Relaxed point defects in Sr3Ag4Cu4 (Immm)

Each is one defect in a periodic cell, named by the atoms that it adds and removes. Nearby atoms may have rearranged, and its site needn't be the most stable one. Unless it was free, the lattice is the bulk crystal's, which may come from another functional.

One Sr vacancy (Ag20Cu20Sr14), relaxed in r2SCAN:
54
Lattice="-8.4707 4.3796 0 -4.2353 -8.7592 0 -10.5883 19.7081 13.3207" pbc="T T T"
Sr -4.157 -4.469 0.027
Sr -4.141 -0.171 0.03
Sr -8.532 -4.48 0.065
Cu -9.679 2.388 1.101
Cu -6.297 -2.286 1.211
Cu -2.094 2.138 1.198
Cu -10.545 -2.198 1.287
Ag -7.479 4.262 1.552
Ag -10.409 0.141 2.496
Ag -6.304 -4.462 2.598
Ag -6.284 -0.127 2.634
Ag -10.351 4.368 2.599
Sr -8.463 -2.263 3.891
Sr -12.616 2.173 3.935
Sr -8.356 6.544 3.92
Sr -8.35 2.168 4.039
Sr -12.626 6.511 3.985
Cu -10.512 -0.028 5.116
Cu -14.772 4.333 5.203
Cu -10.53 4.343 5.165
Cu -6.292 4.339 5.206
Cu -10.504 8.729 5.167
Ag -10.498 6.537 6.636
Ag -14.75 10.928 6.632
Ag -10.534 2.145 6.651
Ag -12.644 4.339 6.721
Ag -8.424 4.348 6.711
Ag -14.76 6.521 6.662
Ag -12.627 8.742 6.693
Ag -8.376 8.718 6.693
Ag -10.559 10.902 6.66
Ag -12.671 13.051 6.723
Cu -12.626 6.549 8.16
Cu -16.869 10.916 8.198
Cu -8.417 10.906 8.181
Cu -12.655 15.266 8.188
Cu -12.661 10.883 8.26
Sr -14.779 8.677 9.368
Sr -10.522 8.717 9.395
Sr -10.567 13.066 9.443
Sr -14.742 17.478 9.424
Sr -14.762 13.084 9.455
Ag -16.862 19.625 10.734
Ag -16.797 10.923 10.764
Ag -16.911 15.266 10.762
Ag -12.658 15.265 10.795
Ag -12.826 10.796 10.866
Cu -16.927 13.104 12.141
Cu -16.877 17.439 12.144
Cu -12.338 17.503 12.111
Cu -12.708 13.022 12.198
Cu -18.511 22.669 12.611
Sr -18.956 19.525 13.3
Cu -11.694 19.931 13.276
